Relaxed point defects in GaV3O9 (C2/c)

Each is one defect in a periodic cell, named by the atoms that it adds and removes. Nearby atoms may have rearranged, and its site needn't be the most stable one. Unless it was free, the lattice is the bulk crystal's, which may come from another functional.

One Ga vacancy (Ga5O54V18, charge -3), loosely relaxed in r2SCAN:
77
Lattice="-5.8318 0 8.059 -8.1051 0 -8.0666 -6.9685 -10.4074 -0.0038" pbc="T T T"
O -10.026 -2.856 -7.297
V -14.288 -9.63 -6.385
O -12.726 -9.294 -6.254
V -9.541 -3.629 -5.891
V -11.772 -5.963 -5.623
O -13.47 -5.826 -5.601
O -10.92 -4.434 -5.177
O -7.78 -0.12 -5.021
O -8.989 -2.522 -4.779
O -11.153 -7.125 -4.39
Ga -7.434 -1.708 -3.923
O -17.852 -10.214 -3.691
O -13.058 -4.413 -3.299
O -14.26 -6.818 -3.053
O -5.833 -0.947 -3.106
O -8.814 -7.618 -2.969
O -11.128 -2.5 -2.899
V -10.478 -7.569 -2.844
O -7.159 -3.384 -2.839
O -11.09 -9.196 -2.505
O -8.572 -1.115 -2.474
V -10.269 -0.973 -2.456
V -12.505 -3.307 -2.185
V -12.378 -10.25 -1.92
O -16.286 -8.045 -1.823
O -13.779 -2.136 -1.849
V -14.722 -7.714 -1.692
O -13.74 -9.237 -1.565
O -10.916 -6.507 -1.622
V -7.632 -4.214 -1.463
O -6.977 -5.822 -1.445
O -9.305 -4.286 -1.334
O -3.69 -3.05 -1.287
O -2.115 -0.741 -0.982
O -10.749 -0.578 -0.977
O -12.017 -4.081 -0.781
O -4.821 -0.612 -0.547
O -14.307 -6.757 -0.208
Ga -10.567 -5.215 -0.156
O -6.969 -3.469 -0.008
Ga -3.371 -1.721 0.144
O -13.564 -0.18 0.193
O -9.114 -6.32 0.538
O -15.56 -9.388 0.889
O -17.123 -6.355 0.958
O -11.821 -6.19 0.976
V -13.465 -6.361 1.265
O -10.244 -3.88 1.272
O -4.635 -2.652 1.319
V -6.308 -2.725 1.448
O -6.965 -1.118 1.432
O -7.17 -8.11 1.553
O -3.022 -0.432 1.614
O -14.099 -4.802 1.836
V -8.53 -7.095 1.907
V -8.345 -0.112 2.002
O -9.713 -1.276 2.21
O -9.821 -8.147 2.486
O -13.697 -7.504 2.456
V -10.517 -2.795 2.517
O -12.154 -2.507 2.717
V -10.427 -9.775 2.831
O -6.78 -3.557 2.823
O -12.092 -9.73 2.959
O -8.106 -5.995 3.1
O -14.8 -9.839 3.464
Ga -6.504 -5.232 3.912
Ga -13.368 -8.673 4.024
O -9.886 -3.472 4.023
O -11.934 -7.508 4.584
O -7.617 -4.434 5.33
V -9.253 -4.143 5.532
O -13.037 -9.841 5.592
O -10.059 -5.659 5.848
V -11.426 -6.827 6.051
V -6.303 -0.574 6.787
O -11.184 -7.956 7.162

One Ga vacancy (Ga5O54V18, charge -2, atomic moments summing to 0.8 μB), relaxed in r2SCAN:
77
Lattice="-5.8318 0 8.059 -8.1051 0 -8.0666 -6.9685 -10.4074 -0.0038" pbc="T T T"
O -10.031 -2.845 -7.308
V -14.285 -9.616 -6.418
O -12.714 -9.259 -6.273
V -9.545 -3.612 -5.901
V -11.782 -5.951 -5.605
O -13.481 -5.821 -5.587
O -10.923 -4.415 -5.193
O -7.71 -0.117 -5.035
O -8.994 -2.484 -4.8
O -11.16 -7.108 -4.368
Ga -7.425 -1.752 -3.917
O -17.846 -10.23 -3.711
O -13.05 -4.449 -3.28
O -5.835 -0.947 -3.129
O -8.802 -7.622 -2.964
O -14.328 -6.818 -3.041
O -11.123 -2.517 -2.884
V -10.469 -7.573 -2.836
O -7.153 -3.412 -2.838
O -11.082 -9.207 -2.513
O -8.562 -1.117 -2.49
V -10.26 -0.983 -2.471
V -12.5 -3.324 -2.176
V -12.375 -10.254 -1.94
O -16.296 -8.077 -1.808
O -13.776 -2.151 -1.84
V -14.724 -7.726 -1.662
O -13.738 -9.23 -1.581
O -10.906 -6.526 -1.602
V -7.622 -4.234 -1.455
O -6.952 -5.845 -1.419
O -9.292 -4.308 -1.334
O -3.702 -3.056 -1.286
O -2.113 -0.744 -0.987
O -10.73 -0.56 -0.997
O -12.013 -4.094 -0.771
O -4.833 -0.623 -0.568
O -14.318 -6.774 -0.192
Ga -10.558 -5.219 -0.147
O -6.97 -3.469 -0.007
Ga -3.38 -1.717 0.137
O -13.552 -0.165 0.178
O -9.102 -6.311 0.558
O -15.601 -9.364 0.864
O -17.143 -6.373 0.98
O -11.823 -6.188 0.984
V -13.462 -6.348 1.281
O -10.234 -3.877 1.272
O -4.649 -2.631 1.32
V -6.319 -2.705 1.442
O -6.988 -1.094 1.408
O -7.17 -8.117 1.567
O -3.032 -0.415 1.597
O -14.103 -4.788 1.827
V -8.533 -7.091 1.925
V -8.368 -0.1 1.973
O -9.727 -1.26 2.204
O -9.827 -8.138 2.494
O -13.686 -7.476 2.484
V -10.514 -2.795 2.516
O -12.155 -2.525 2.713
V -10.437 -9.771 2.823
O -6.787 -3.528 2.825
O -12.103 -9.725 2.955
O -8.103 -5.993 3.121
O -14.83 -9.796 3.424
Ga -6.513 -5.186 3.906
Ga -13.369 -8.673 4.025
O -9.886 -3.471 4.024
O -11.906 -7.551 4.625
O -7.616 -4.415 5.335
V -9.256 -4.143 5.533
O -13.049 -9.869 5.566
O -10.046 -5.676 5.85
V -11.403 -6.838 6.079
V -6.306 -0.589 6.773
O -11.138 -7.982 7.185

One V vacancy (Ga6O54V17, charge -5), loosely relaxed in r2SCAN:
77
Lattice="-5.8318 0 8.059 -8.1051 0 -8.0666 -6.9685 -10.4074 -0.0038" pbc="T T T"
O -10.275 -3.041 -7.305
V -9.543 -3.681 -5.945
V -11.655 -6.174 -5.456
O -13.274 -5.781 -5.362
O -10.739 -4.706 -5.128
O -7.86 -0.042 -4.881
O -9.15 -2.521 -4.839
O -11.175 -7.202 -4.108
Ga -7.5 -1.566 -4.104
O -10.958 -0.017 -3.86
O -13.19 -4.013 -3.247
O -5.795 -0.99 -3.174
O -7.344 -3.207 -2.862
O -8.688 -7.769 -2.84
O -14.171 -6.577 -2.815
V -10.342 -7.778 -2.654
O -10.868 -9.435 -2.425
O -8.744 -0.961 -2.426
V -10.368 -0.704 -2.347
O -11.167 -2.297 -2.239
V -12.349 -10.323 -1.99
V -12.568 -3.29 -1.859
O -13.622 -9.111 -1.841
V -14.526 -7.614 -1.565
O -6.8 -5.689 -1.607
O -16.206 -7.747 -1.452
O -9.357 -4.461 -1.511
V -7.705 -4.143 -1.525
O -10.802 -6.835 -1.35
O -2.489 -1.301 -1.352
O -4.083 -3.429 -1.235
O -13.716 -2.208 -1.159
O -17.696 -10.098 -1.045
O -12.069 -4.465 -0.758
O -5.082 -0.739 -0.561
O -7.571 -10.048 -0.317
O -13.906 -6.894 -0.077
Ga -10.423 -5.328 -0.082
Ga -17.249 -8.508 0.01
O -7.252 -3.36 -0.046
Ga -3.605 -1.898 0.067
O -15.276 -9.415 0.371
O -8.876 -6.195 0.537
O -17.018 -6.802 1.114
O -10.226 -3.842 1.166
O -11.57 -6.197 1.288
O -4.864 -2.648 1.308
V -13.229 -6.283 1.434
O -3.108 -0.502 1.385
O -6.862 -7.731 1.451
V -6.56 -2.619 1.473
O -7.216 -1.095 1.584
O -17.386 -9.329 1.713
O -13.979 -4.699 1.693
V -15.815 -10.105 1.808
V -8.251 -7.072 1.894
O -9.715 -1.348 2.126
O -9.523 -8.326 2.347
V -10.526 -2.805 2.456
V -10.347 -9.817 2.619
O -12.014 -9.535 2.727
O -13.583 -7.263 2.729
O -12.173 -2.596 2.683
O -6.966 -3.54 2.836
O -15.026 -9.458 3.16
O -7.962 -6.023 3.244
Ga -13.366 -8.862 3.955
Ga -6.523 -5.053 3.985
O -9.875 -3.442 4.004
O -11.889 -7.933 4.908
O -6.366 -0.012 5.055
O -10.086 -5.867 5.39
O -7.696 -4.373 5.473
V -9.365 -4.235 5.466
V -11.372 -6.854 6.071
V -6.699 -0.725 6.591
O -10.749 -7.647 7.405

One V vacancy (Ga6O54V17, charge -3), loosely relaxed in r2SCAN:
77
Lattice="-5.8318 0 8.059 -8.1051 0 -8.0666 -6.9685 -10.4074 -0.0038" pbc="T T T"
O -10.157 -2.858 -7.437
V -9.502 -3.675 -6.152
O -7.378 -0.144 -5.886
O -10.644 -4.961 -5.689
V -11.698 -6.383 -5.4
O -13.255 -5.851 -5.222
O -9.012 -2.573 -4.981
Ga -7.498 -1.412 -4.432
Ga -14.542 -5.154 -3.904
O -11.149 -6.969 -3.838
O -6.029 -0.643 -3.409
O -13.076 -4.091 -3.158
O -8.787 -0.6 -3.148
O -7.278 -3.065 -2.762
O -8.724 -7.834 -2.744
V -10.431 -0.609 -2.75
O -14.122 -6.632 -2.642
O -10.997 -2.265 -2.555
V -10.353 -7.671 -2.433
O -11.114 -9.26 -2.238
V -12.528 -10.3 -2
V -12.402 -3.177 -1.921
O -6.701 -5.679 -1.702
O -13.86 -9.298 -1.473
V -7.559 -4.105 -1.516
O -2.442 -1.275 -1.538
O -17.819 -10.121 -1.391
O -9.219 -4.332 -1.429
O -13.542 -2.013 -1.362
V -14.473 -7.611 -1.312
O -4.014 -3.517 -1.209
O -10.648 -6.691 -1.119
O -16.06 -7.66 -1.024
O -5.188 -1.026 -0.823
O -11.836 -4.174 -0.689
O -7.566 -9.903 -0.601
Ga -3.555 -1.849 -0.123
O -7.009 -3.421 0.027
Ga -10.262 -5.095 0.055
O -13.619 -7.021 0.158
Ga -18.123 -9.195 0.429
O -8.714 -5.961 0.681
O -16.394 -10.043 0.759
O -3.299 -0.286 1.08
O -9.968 -3.489 1.249
O -4.687 -2.605 1.337
O -13.898 -4.546 1.398
O -17.479 -7.634 1.542
V -13.073 -6.114 1.541
O -11.417 -5.86 1.465
V -6.354 -2.694 1.49
O -6.87 -7.722 1.595
O -7.091 -1.067 1.572
O -18.804 -10.404 1.725
V -8.236 -6.98 1.991
V -8.506 -0.129 2.071
O -9.57 -8.231 2.276
V -10.551 -9.647 2.359
O -12.187 -9.232 2.453
V -10.419 -2.754 2.682
O -6.74 -3.589 2.84
O -12.082 -2.642 2.759
O -15.007 -9.195 2.95
O -13.486 -6.895 2.961
O -9.492 -1.257 2.999
O -7.935 -6.018 3.403
Ga -13.372 -8.662 3.925
O -3.199 -0.026 3.909
O -9.955 -3.765 4.055
O -13.388 -10.369 4.787
O -11.818 -7.962 4.899
O -7.618 -4.341 5.523
V -9.291 -4.409 5.552
O -9.889 -6.083 5.668
V -11.344 -6.962 6.146
V -6.668 -0.643 6.363
O -10.967 -7.87 7.511

One V vacancy (Ga6O54V17, charge -4, atomic moments summing to 0.8 μB), loosely relaxed in r2SCAN:
77
Lattice="-5.8318 0 8.059 -8.1051 0 -8.0666 -6.9685 -10.4074 -0.0038" pbc="T T T"
O -10.273 -3.03 -7.293
V -9.54 -3.653 -5.939
V -11.655 -6.157 -5.451
O -13.272 -5.766 -5.35
O -10.723 -4.683 -5.13
O -9.106 -2.461 -4.864
O -7.778 -0.076 -4.897
O -11.188 -7.191 -4.107
Ga -7.474 -1.695 -4.027
O -10.92 -0.032 -3.899
O -13.201 -3.993 -3.243
O -5.822 -0.983 -3.205
O -7.292 -3.315 -2.86
O -8.712 -7.766 -2.825
O -14.177 -6.55 -2.793
V -10.365 -7.775 -2.649
O -8.678 -1.04 -2.495
O -10.9 -9.439 -2.435
V -10.31 -0.735 -2.407
O -11.145 -2.292 -2.275
V -12.384 -10.306 -2.015
O -13.652 -9.095 -1.869
V -12.559 -3.274 -1.864
O -16.206 -7.731 -1.464
V -14.533 -7.584 -1.547
O -6.804 -5.755 -1.513
O -9.351 -4.487 -1.509
V -7.696 -4.206 -1.494
O -10.827 -6.843 -1.341
O -2.484 -1.298 -1.348
O -4.091 -3.412 -1.233
O -13.69 -2.187 -1.154
O -17.595 -10.137 -1.105
O -12.062 -4.453 -0.768
O -5.101 -0.72 -0.599
O -7.575 -10.046 -0.299
O -13.931 -6.861 -0.056
Ga -10.436 -5.328 -0.079
Ga -17.222 -8.531 0.01
O -7.264 -3.371 -0.041
Ga -3.617 -1.888 0.046
O -15.265 -9.367 0.373
O -8.893 -6.193 0.548
O -17.036 -6.813 1.129
O -10.245 -3.841 1.171
O -11.589 -6.192 1.297
O -4.874 -2.627 1.288
O -3.134 -0.484 1.364
O -6.875 -7.729 1.468
V -13.245 -6.259 1.452
V -6.569 -2.606 1.463
O -7.224 -1.073 1.547
O -17.387 -9.386 1.689
O -13.976 -4.659 1.71
V -15.784 -10.115 1.797
V -8.263 -7.06 1.904
O -9.682 -1.366 2.146
O -9.525 -8.332 2.355
V -10.525 -2.801 2.459
V -10.38 -9.806 2.603
O -12.039 -9.524 2.728
O -13.602 -7.238 2.744
O -12.178 -2.557 2.68
O -6.967 -3.519 2.829
O -15.028 -9.452 3.158
O -7.965 -6.013 3.251
Ga -13.379 -8.848 3.973
Ga -6.533 -5.029 3.986
O -9.911 -3.455 4.008
O -11.899 -7.925 4.905
O -13.339 -10.404 5.063
O -10.1 -5.867 5.434
O -7.712 -4.356 5.464
V -9.381 -4.233 5.473
V -11.367 -6.886 6.099
V -6.695 -0.716 6.6
O -10.732 -7.731 7.398

One V vacancy (Ga6O54V17, charge -2, atomic moments summing to 0.8 μB), loosely relaxed in r2SCAN:
77
Lattice="-5.8318 0 8.059 -8.1051 0 -8.0666 -6.9685 -10.4074 -0.0038" pbc="T T T"
O -10.137 -2.83 -7.442
V -9.512 -3.651 -6.149
O -14.138 -10.4 -5.96
O -10.681 -4.903 -5.662
V -11.685 -6.361 -5.371
O -13.265 -5.92 -5.151
O -8.99 -2.547 -4.99
Ga -7.47 -1.588 -4.226
Ga -14.581 -5.176 -3.89
O -11.101 -6.975 -3.839
O -6.055 -0.527 -3.45
O -8.793 -0.599 -3.175
O -13.077 -4.242 -3.077
O -7.257 -2.981 -2.772
V -10.448 -0.647 -2.812
O -8.696 -7.83 -2.712
O -14.408 -6.722 -2.561
O -11.02 -2.301 -2.629
V -10.327 -7.664 -2.418
O -11.106 -9.249 -2.195
V -12.525 -10.272 -1.999
V -12.402 -3.216 -1.928
O -6.684 -5.607 -1.739
O -2.455 -1.29 -1.58
O -17.815 -10.155 -1.453
V -7.538 -4.055 -1.515
O -13.862 -9.289 -1.406
O -9.181 -4.298 -1.41
O -13.553 -2.056 -1.409
V -14.647 -7.706 -1.231
O -4.019 -3.524 -1.187
O -10.651 -6.656 -1.136
O -16.256 -7.949 -0.879
O -5.207 -1.062 -0.891
O -7.584 -9.981 -0.551
O -11.795 -4.121 -0.646
Ga -3.548 -1.84 -0.147
O -6.994 -3.408 0.032
Ga -10.267 -5.096 0.066
Ga -17.726 -8.959 0.15
O -13.808 -7.018 0.172
O -8.728 -5.977 0.659
O -16.313 -10.129 0.764
O -3.345 -0.256 1.021
O -9.948 -3.526 1.295
O -4.651 -2.604 1.33
O -11.479 -5.919 1.417
O -13.912 -4.536 1.408
O -18.755 -10.359 1.529
O -17.405 -7.581 1.541
V -13.134 -6.124 1.535
V -6.311 -2.708 1.505
O -6.88 -7.698 1.628
O -7.018 -1.075 1.633
V -8.257 -6.969 1.993
V -8.453 -0.168 2.11
V -10.573 -9.639 2.325
O -9.576 -8.239 2.269
O -12.201 -9.199 2.443
V -10.41 -2.765 2.706
O -12.073 -2.553 2.713
O -6.675 -3.611 2.852
O -15.004 -9.212 2.973
O -13.537 -6.884 2.964
O -9.463 -1.288 3.033
O -7.984 -5.977 3.393
Ga -13.358 -8.651 3.938
O -3.212 -0.056 3.856
O -10.061 -3.787 4.089
O -13.364 -10.344 4.809
O -11.797 -7.909 4.867
O -7.638 -4.281 5.498
V -9.302 -4.4 5.563
O -9.835 -6.091 5.709
V -11.339 -6.917 6.126
V -6.673 -0.666 6.359
O -10.982 -7.833 7.485

One interstitial O atom (Ga6O55V18, charge -2), loosely relaxed in r2SCAN:
79
Lattice="-5.8318 0 8.059 -8.1051 0 -8.0666 -6.9685 -10.4074 -0.0038" pbc="T T T"
O -10.032 -2.645 -7.416
V -14.515 -9.724 -6.669
V -9.47 -3.699 -6.166
O -10.878 -4.759 -5.691
V -11.66 -6.286 -5.497
O -13.321 -6.048 -5.37
O -7.844 -0.228 -5.313
O -8.96 -2.781 -4.813
Ga -7.573 -1.742 -4.065
O -11.062 -6.972 -3.969
Ga -14.456 -5.26 -3.985
O -6.048 -0.694 -3.325
O -12.902 -4.391 -3.23
V -10.455 -0.516 -2.87
O -14.173 -6.824 -2.818
O -11.372 -2.063 -2.811
O -8.809 -0.879 -2.83
O -8.76 -7.819 -2.655
O -7.107 -3.108 -2.691
V -10.413 -7.598 -2.477
O -11.202 -9.174 -2.239
V -12.464 -3.228 -2.103
V -12.531 -10.307 -1.943
O -6.845 -5.731 -1.71
O -13.912 -2.338 -1.644
O -17.819 -9.984 -1.528
V -7.543 -4.124 -1.45
O -13.896 -9.32 -1.434
V -14.575 -7.673 -1.428
O -9.201 -4.234 -1.367
O -2.518 -1.049 -1.444
O -16.24 -7.766 -1.259
O -10.748 -6.539 -1.227
O -3.854 -3.458 -1.172
O -11.776 -3.936 -0.76
O -5.147 -1.015 -0.761
Ga -17.477 -8.712 -0.078
O -13.858 -6.915 -0.049
Ga -10.368 -5.018 0.033
Ga -3.532 -1.867 0.022
O -0.289 -0.052 0.038
O -6.914 -3.563 0.102
O -15.995 -9.769 0.626
O -8.827 -6.015 0.694
O -18.698 -9.682 1.109
O -11.81 -8.304 1.094
O -3.372 -0.192 1.121
O -17.15 -7.349 1.317
O -9.94 -3.483 1.252
V -12.715 -6.872 1.36
O -11.516 -5.669 1.416
O -14.113 -4.681 1.37
O -4.667 -2.605 1.431
O -7.067 -8.094 1.538
V -6.322 -2.771 1.556
O -7.138 -1.195 1.62
V -8.396 -7.002 1.995
V -8.468 -0.112 2.011
V -10.798 -9.49 2.27
O -9.712 -7.978 2.477
V -10.458 -2.698 2.632
O -12.113 -2.567 2.715
O -9.776 -1.066 2.685
O -13.419 -7.175 2.869
O -6.681 -3.666 2.913
O -12.256 -9.866 3.015
O -14.976 -9.417 3.172
O -7.915 -6.073 3.306
O -9.743 -10.164 3.723
Ga -13.414 -8.698 4.091
O -9.818 -3.477 4.083
O -11.803 -7.941 4.883
O -13.308 -10.216 5.353
O -7.548 -4.449 5.446
O -9.969 -5.89 5.468
V -9.211 -4.293 5.52
V -11.344 -6.829 6.033
V -6.688 -0.819 6.62
O -10.886 -7.611 7.431

One interstitial O atom (Ga6O55V18, charge -1, atomic moments summing to 0.8 μB), loosely relaxed in r2SCAN:
79
Lattice="-5.8318 0 8.059 -8.1051 0 -8.0666 -6.9685 -10.4074 -0.0038" pbc="T T T"
O -9.985 -2.63 -7.304
V -14.522 -9.761 -6.697
V -9.403 -3.753 -6.152
O -10.787 -4.809 -5.725
V -11.645 -6.318 -5.526
O -13.287 -6.011 -5.362
O -7.872 -0.378 -5.424
O -8.889 -2.924 -4.77
Ga -7.532 -1.771 -4.061
O -11.06 -7.021 -4.009
Ga -14.431 -5.269 -3.953
O -6.067 -0.646 -3.355
O -12.881 -4.459 -3.129
O -8.836 -0.859 -2.916
V -10.49 -0.582 -2.893
O -14.18 -6.879 -2.819
O -11.308 -2.164 -2.823
O -8.777 -7.851 -2.65
O -7.067 -3.055 -2.612
V -10.424 -7.593 -2.481
O -11.216 -9.154 -2.197
V -12.44 -3.263 -2.048
V -12.528 -10.314 -1.945
O -6.864 -5.724 -1.726
O -13.856 -2.31 -1.613
O -17.872 -10.082 -1.549
V -14.636 -7.736 -1.45
O -13.894 -9.354 -1.384
O -16.308 -7.869 -1.382
V -7.493 -4.103 -1.392
O -2.466 -1.072 -1.424
O -10.732 -6.485 -1.264
O -9.154 -4.162 -1.285
O -3.767 -3.478 -1.081
O -5.116 -1.052 -0.803
O -11.757 -3.932 -0.679
O -7.239 -10.347 -0.081
Ga -17.51 -8.743 -0.129
O -14.064 -6.963 -0.007
Ga -10.317 -5.03 0.031
Ga -3.492 -1.832 0.049
O -6.807 -3.624 0.169
O -16.019 -9.782 0.579
O -8.818 -6.087 0.676
O -3.383 -0.027 1.044
O -18.708 -9.702 1.088
O -11.882 -7.932 1.15
O -17.196 -7.364 1.26
O -9.901 -3.579 1.344
V -13.014 -6.56 1.415
O -13.998 -4.78 1.361
O -11.485 -5.695 1.454
O -4.612 -2.491 1.484
O -7.055 -8.137 1.639
V -6.265 -2.753 1.6
O -7.171 -1.226 1.611
V -8.366 -7.004 2.015
V -8.495 -0.118 1.971
V -10.768 -9.434 2.304
O -9.724 -7.938 2.521
O -9.822 -1.066 2.624
V -10.416 -2.727 2.686
O -12.356 -9.7 2.808
O -12.077 -2.673 2.792
O -13.637 -7.071 2.883
O -6.581 -3.627 2.981
O -15.035 -9.411 3.134
O -7.894 -6.014 3.28
O -9.889 -10.237 3.689
Ga -13.475 -8.674 4.042
O -9.721 -3.382 4.174
O -11.852 -7.887 4.777
O -13.306 -10.258 5.208
O -10.003 -5.85 5.457
O -7.512 -4.502 5.502
V -9.17 -4.285 5.58
V -11.373 -6.825 5.977
V -6.648 -0.789 6.548
O -10.924 -7.668 7.344

One interstitial Ga atom (Ga7O54V18, charge +3), loosely relaxed in r2SCAN:
79
Lattice="-5.8318 0 8.059 -8.1051 0 -8.0666 -6.9685 -10.4074 -0.0038" pbc="T T T"
O -10.022 -2.526 -7.317
V -14.424 -9.699 -6.503
V -9.557 -3.552 -6.049
O -10.963 -4.521 -5.658
V -11.729 -6.121 -5.647
O -13.378 -5.898 -5.48
O -7.681 -0.269 -5.167
O -9.042 -2.68 -4.729
O -11.076 -6.921 -4.218
Ga -14.46 -5.174 -4.022
Ga -7.492 -1.802 -3.958
O -17.903 -10.002 -3.596
O -12.934 -4.314 -3.273
O -5.855 -0.995 -3.118
O -14.329 -6.802 -2.944
O -8.796 -7.751 -2.789
O -11.177 -9.235 -2.68
V -10.463 -7.593 -2.721
O -7.188 -3.302 -2.678
O -11.094 -2.268 -2.574
O -8.615 -0.929 -2.618
V -10.258 -0.73 -2.38
V -12.399 -10.253 -2.016
V -12.43 -3.299 -2.038
O -6.808 -5.943 -1.778
O -13.755 -9.287 -1.622
V -14.653 -7.705 -1.58
O -13.75 -2.223 -1.594
O -16.286 -8.017 -1.451
V -7.569 -4.356 -1.457
O -10.916 -6.693 -1.399
O -2.317 -0.975 -1.426
O -9.214 -4.467 -1.318
O -3.952 -3.473 -1.284
O -10.568 -0.018 -0.911
O -11.941 -4.202 -0.729
O -4.776 -0.561 -0.498
Ga -3.385 -2.023 -0.283
O -14.085 -6.923 -0.136
Ga -17.433 -8.666 0.008
Ga -10.521 -5.324 -0.042
O -7.049 -10.399 0.113
O -6.88 -3.761 0.127
O -8.996 -6.345 0.589
O -15.813 -9.355 0.905
O -17.232 -6.998 1.028
O -11.759 -6.207 1.219
O -10.183 -3.913 1.283
O -4.638 -2.28 1.319
O -6.974 -1.09 1.345
Ga -5.062 -0.333 1.349
O -18.625 -9.398 1.351
V -13.419 -6.277 1.383
V -6.325 -2.793 1.432
O -14.108 -4.653 1.528
O -10.242 -10.182 1.825
O -7.123 -8.125 1.791
V -8.372 -6.934 2.021
V -8.474 -0.16 1.97
O -9.78 -1.281 2.164
V -10.531 -2.864 2.522
O -12.372 -9.553 2.703
O -13.843 -7.258 2.669
O -12.165 -2.688 2.78
O -9.721 -7.736 2.852
O -6.598 -3.455 2.896
O -7.923 -5.708 3.06
V -10.575 -9.188 3.174
O -14.984 -9.891 3.413
Ga -13.56 -8.707 3.996
O -9.763 -3.462 3.999
O -11.752 -7.979 4.454
O -13.101 -10.076 5.379
O -9.966 -5.955 5.381
O -7.578 -4.412 5.411
V -9.236 -4.33 5.41
V -11.314 -6.978 5.814
V -6.479 -0.682 6.651
O -10.865 -7.931 7.088

One interstitial Ga atom (Ga7O54V18, charge +1), loosely relaxed in r2SCAN:
79
Lattice="-5.8318 0 8.059 -8.1051 0 -8.0666 -6.9685 -10.4074 -0.0038" pbc="T T T"
O -10.325 -3.129 -7.309
V -14.433 -9.594 -6.615
V -9.467 -3.606 -5.856
V -11.627 -6.243 -5.488
O -13.288 -6.13 -5.303
O -14.837 -10.369 -5.194
O -10.603 -4.69 -5.165
O -9.171 -2.316 -4.846
Ga -7.56 -1.545 -4.051
O -17.943 -10.275 -3.975
O -11.003 -6.949 -3.947
O -13.083 -4.1 -3.462
O -5.981 -0.76 -3.281
O -7.359 -3.209 -2.951
O -8.635 -7.824 -2.679
O -14.205 -6.57 -2.702
O -8.688 -0.8 -2.623
V -10.303 -7.695 -2.542
O -11.104 -2.29 -2.496
V -10.353 -0.681 -2.537
O -11.014 -9.336 -2.441
V -12.459 -3.344 -2.104
V -12.427 -10.25 -1.987
O -6.743 -5.673 -1.672
V -7.676 -4.158 -1.618
O -13.679 -9.106 -1.524
O -9.312 -4.437 -1.472
O -13.737 -2.319 -1.459
V -14.549 -7.564 -1.409
O -16.197 -7.829 -1.31
O -2.29 -1.087 -1.294
O -17.757 -10.185 -1.208
O -10.691 -6.823 -1.172
O -3.899 -3.469 -1.2
O -12.021 -4.439 -0.924
O -5.042 -0.852 -0.697
O -7.131 -3.325 -0.151
Ga -10.461 -5.22 -0.063
Ga -17.38 -8.689 0.005
Ga -3.503 -1.72 0.013
O -14.015 -6.784 0.081
O -0.074 -0.023 0.065
Ga -3.749 -4.484 0.556
O -15.815 -9.621 0.699
O -8.852 -5.936 0.757
O -10.316 -3.614 1.135
O -4.736 -2.807 1.202
O -18.606 -9.521 1.291
O -11.577 -6.049 1.321
O -7.034 -7.975 1.369
O -17.023 -7.311 1.369
V -6.453 -2.783 1.362
O -3.151 -0.417 1.362
V -13.227 -6.18 1.536
O -7.019 -1.162 1.641
O -13.865 -4.538 1.82
V -8.416 -7.042 1.932
V -8.402 -0.117 2.028
O -9.742 -8.162 2.237
O -9.742 -1.163 2.446
V -10.652 -2.676 2.472
V -10.502 -9.724 2.57
O -6.853 -3.828 2.579
O -12.281 -2.33 2.573
O -12.154 -9.552 2.724
O -13.567 -7.172 2.828
O -14.919 -9.558 3.305
O -7.927 -6.252 3.322
Ga -6.425 -5.22 3.978
O -10.12 -3.454 3.983
Ga -13.342 -8.71 4.057
O -11.757 -7.868 4.816
O -7.677 -4.237 5.165
O -13.108 -10.248 5.299
V -9.324 -4.208 5.341
O -9.907 -5.844 5.42
V -11.288 -6.812 6.008
V -6.469 -0.772 6.644
O -10.761 -7.629 7.362

One interstitial Ga atom (Ga7O54V18, charge +2, atomic moments summing to 0.9 μB), loosely relaxed in r2SCAN:
79
Lattice="-5.8318 0 8.059 -8.1051 0 -8.0666 -6.9685 -10.4074 -0.0038" pbc="T T T"
O -8.176 0 -7.95
O -9.963 -2.521 -7.318
V -14.42 -9.713 -6.497
V -9.534 -3.558 -6.057
V -11.732 -6.116 -5.665
O -10.952 -4.526 -5.704
O -13.376 -5.871 -5.496
O -7.684 -0.293 -5.169
O -9.035 -2.697 -4.723
O -11.082 -6.903 -4.231
Ga -7.475 -1.828 -3.953
O -17.93 -10.053 -3.644
O -12.897 -4.395 -3.199
O -5.865 -0.995 -3.105
O -14.365 -6.791 -2.984
O -8.804 -7.739 -2.804
O -11.185 -9.221 -2.716
V -10.47 -7.587 -2.739
O -7.194 -3.332 -2.716
O -11.096 -2.298 -2.573
O -8.629 -0.94 -2.635
V -10.273 -0.751 -2.408
V -12.414 -10.226 -2.025
V -12.432 -3.321 -2.008
O -13.776 -9.246 -1.659
O -6.817 -5.965 -1.736
V -14.677 -7.681 -1.609
O -13.76 -2.233 -1.61
O -16.307 -8.009 -1.473
V -7.597 -4.36 -1.467
O -10.936 -6.7 -1.411
O -9.255 -4.498 -1.352
O -2.335 -0.985 -1.373
O -3.932 -3.459 -1.239
O -10.599 -0.024 -0.949
O -11.937 -4.177 -0.669
O -4.788 -0.471 -0.518
O -14.1 -6.885 -0.169
Ga -3.409 -2.016 -0.197
Ga -10.501 -5.328 -0.052
Ga -17.431 -8.689 0.001
O -6.969 -3.753 0.064
O -9.003 -6.388 0.586
O -15.804 -9.388 0.846
O -17.24 -7.018 1.024
O -11.751 -6.234 1.195
O -10.154 -3.955 1.321
O -4.595 -2.176 1.326
O -18.617 -9.426 1.36
V -13.41 -6.284 1.357
O -6.933 -1.051 1.361
Ga -5.098 -0.354 1.358
O -14.073 -4.653 1.529
V -6.34 -2.882 1.488
O -10.213 -10.095 1.756
O -7.119 -8.145 1.822
V -8.422 -0.171 1.936
V -8.373 -6.945 2.03
O -9.729 -1.308 2.145
V -10.494 -2.869 2.531
O -13.843 -7.264 2.64
O -12.344 -9.542 2.716
O -12.132 -2.676 2.77
O -9.72 -7.697 2.901
O -7.918 -5.697 3.034
O -6.546 -3.411 3.047
V -10.561 -9.186 3.131
O -14.976 -9.852 3.376
Ga -13.553 -8.698 3.996
Ga -6.36 -5.121 4.032
O -9.757 -3.439 4.036
O -11.772 -7.951 4.481
O -13.134 -10.085 5.391
O -9.983 -5.929 5.423
O -7.586 -4.437 5.446
V -9.241 -4.314 5.451
V -11.327 -6.978 5.846
V -6.498 -0.697 6.662
O -10.878 -7.952 7.113
